Relaxed structures: Cmcm InBr(010) on Fm-3m BaO(100)

4 cells of InBr(010) on 5 of BaO(100), with [001] along [01-3]; the film is strained by −3.1% and −3.9% in the plane and +3.3% along its normal. The learned potential PET-MAD placed the film on the substrate, for up to three pairs of terminations. DFT then relaxed up to 6 Å on each side of the interface, with the rest of the substrate held and the rest of the film rigid, and the same atoms of each slab alone.

The interface (35 Ba, 32 Br, 32 In and 35 O atoms), relaxed in r2SCAN+rVV10:
134
Lattice="3.9007 7.8013 0 -7.8013 3.9007 0 0 0 56" pbc="T T F"
Ba -3.901 3.9 6.941
Ba 0 3.9 6.941
Ba -3.901 7.8 6.941
Ba -0.001 7.8 6.941
Ba 3.9 7.8 6.941
O -1.955 1.942 7.079
O -5.856 5.843 7.079
O -1.955 5.843 7.079
O 1.946 5.843 7.079
O -1.955 9.743 7.079
O -0.007 0.004 9.613
O -3.908 3.905 9.613
O -0.007 3.905 9.613
O -3.908 7.806 9.613
O -0.007 7.806 9.613
Ba -1.947 1.954 9.671
Ba -5.848 5.855 9.671
Ba -1.947 5.855 9.671
Ba 1.953 5.855 9.671
Ba -1.947 9.755 9.671
Ba 0 0 12.451
O -1.95 1.95 12.451
Ba -3.901 3.901 12.451
Ba 0 3.901 12.451
O -5.851 5.851 12.451
O -1.95 5.851 12.451
O 1.95 5.851 12.451
Ba -3.901 7.801 12.451
Ba 0 7.801 12.451
O -1.95 9.752 12.451
O 0 0 15.209
Ba -1.95 1.95 15.209
O -3.901 3.901 15.209
O 0 3.901 15.209
Ba -5.851 5.851 15.209
Ba -1.95 5.851 15.209
Ba 1.95 5.851 15.209
O -3.901 7.801 15.209
O 0 7.801 15.209
Ba -1.95 9.752 15.209
Ba 0 0 17.967
O -1.95 1.95 17.967
Ba -3.901 3.901 17.967
Ba 0 3.901 17.967
O -5.851 5.851 17.967
O -1.95 5.851 17.967
O 1.95 5.851 17.967
Ba -3.901 7.801 17.967
Ba 0 7.801 17.967
O -1.95 9.752 17.967
Ba -1.958 1.958 20.702
Ba -1.936 5.839 20.703
Ba -5.848 5.85 20.679
O -3.929 3.855 20.784
O 0.035 3.947 20.78
Ba 1.956 5.864 20.812
O -3.92 7.843 20.794
O 0.003 7.802 20.835
Ba -1.951 9.735 20.812
O -3.875 11.661 20.794
O -1.948 1.939 23.218
O -5.852 5.855 23.234
O -1.941 5.866 23.218
Ba 0.103 0.24 23.468
Ba -3.804 3.825 23.544
Ba -0.084 3.971 23.547
Ba -3.996 7.559 23.47
O 1.908 5.772 23.646
Ba 0.002 7.799 23.576
O -1.897 9.831 23.646
In 2.329 6.286 25.811
In -2.323 9.318 25.81
Br -3.456 1.907 26.694
In -0.442 2.295 26.653
In -3.456 5.494 26.654
Br -0.443 5.889 26.694
Br -6.243 4.08 27.098
Br -5.454 7.617 27.086
Br 2.202 7.027 29.326
Br -2.201 8.57 29.322
Br -0.284 2.72 29.47
Br -3.615 5.073 29.471
In -3.202 1.892 29.953
In -0.699 5.9 29.951
In -6.724 3.769 30.108
In -4.979 7.922 30.103
In -1.948 3.893 32.628
In -5.849 5.844 32.628
In 0.002 7.794 32.628
In -3.899 9.744 32.628
Br -0.975 0.972 33.325
Br -4.876 2.922 33.325
Br 0.975 4.872 33.325
Br -2.925 6.823 33.325
Br -1.933 3.891 35.668
Br -5.834 5.841 35.668
Br 0.017 7.792 35.668
Br -3.883 9.742 35.668
In -0.964 0.964 36.368
In -4.865 2.914 36.368
In 0.986 4.864 36.368
In -2.914 6.815 36.368
In 0.002 2.918 38.936
In -3.899 4.869 38.936
In 1.952 6.819 38.936
In -1.948 8.769 38.936
Br -2.925 1.947 39.633
Br -6.826 3.897 39.633
Br -0.975 5.848 39.633
Br -4.876 7.798 39.633
Br 0.017 2.916 41.976
Br -3.883 4.866 41.976
Br 1.968 6.816 41.976
Br -1.933 8.767 41.976
In -2.914 1.939 42.676
In -6.815 3.889 42.676
In -0.964 5.84 42.676
In -4.865 7.79 42.676
In -1.944 3.89 45.262
In -5.844 5.841 45.262
In 0.007 7.791 45.262
In -3.894 9.742 45.262
Br -0.964 0.977 45.979
Br -4.864 2.928 45.979
Br 0.987 4.878 45.979
Br -2.914 6.828 45.979
Br -1.933 3.889 48.292
Br -5.834 5.839 48.292
Br 0.017 7.789 48.292
Br -3.884 9.74 48.292
In -0.962 0.958 49.046
In -4.863 2.909 49.046
In 0.988 4.859 49.046
In -2.913 6.809 49.046

The strained slab of Cmcm InBr(010) alone (32 Br and 32 In atoms), relaxed in r2SCAN+rVV10:
64
Lattice="3.9007 7.8013 0 -7.8013 3.9007 0 0 0 35.84" pbc="T T F"
In -0.001 2.903 6.527
In -3.902 4.854 6.527
In 1.949 6.804 6.527
In -1.951 8.754 6.527
Br -2.925 1.938 7.279
Br -6.826 3.889 7.279
Br -0.975 5.839 7.279
Br -4.875 7.789 7.279
Br 0.004 2.915 9.581
Br -3.897 4.866 9.581
Br 1.954 6.816 9.581
Br -1.947 8.766 9.581
In -2.916 1.938 10.308
In -6.817 3.889 10.308
In -0.966 5.839 10.308
In -4.866 7.789 10.308
In -1.946 3.889 12.895
In -5.847 5.839 12.895
In 0.004 7.79 12.895
In -3.896 9.74 12.895
Br -0.973 0.967 13.592
Br -4.874 2.918 13.592
Br 0.977 4.868 13.592
Br -2.923 6.818 13.592
Br -1.931 3.886 15.934
Br -5.831 5.837 15.934
Br 0.02 7.787 15.934
Br -3.881 9.737 15.934
In -0.962 0.959 16.634
In -4.862 2.91 16.634
In 0.989 4.86 16.634
In -2.912 6.81 16.634
In 0.004 2.914 19.203
In -3.896 4.864 19.203
In 1.955 6.814 19.203
In -1.946 8.765 19.203
Br -2.923 1.942 19.899
Br -6.824 3.893 19.899
Br -0.973 5.843 19.899
Br -4.874 7.793 19.899
Br 0.02 2.911 22.242
Br -3.881 4.862 22.242
Br 1.97 6.812 22.242
Br -1.931 8.762 22.242
In -2.912 1.935 22.942
In -6.813 3.885 22.942
In -0.962 5.835 22.942
In -4.862 7.785 22.942
In -1.941 3.886 25.528
In -5.842 5.836 25.528
In 0.009 7.787 25.528
In -3.892 9.737 25.528
Br -0.962 0.973 26.246
Br -4.862 2.923 26.246
Br 0.989 4.874 26.246
Br -2.912 6.824 26.246
Br -1.931 3.884 28.559
Br -5.832 5.835 28.559
Br 0.019 7.785 28.559
Br -3.881 9.735 28.559
In -0.96 0.954 29.313
In -4.861 2.904 29.313
In 0.99 4.854 29.313
In -2.91 6.805 29.313
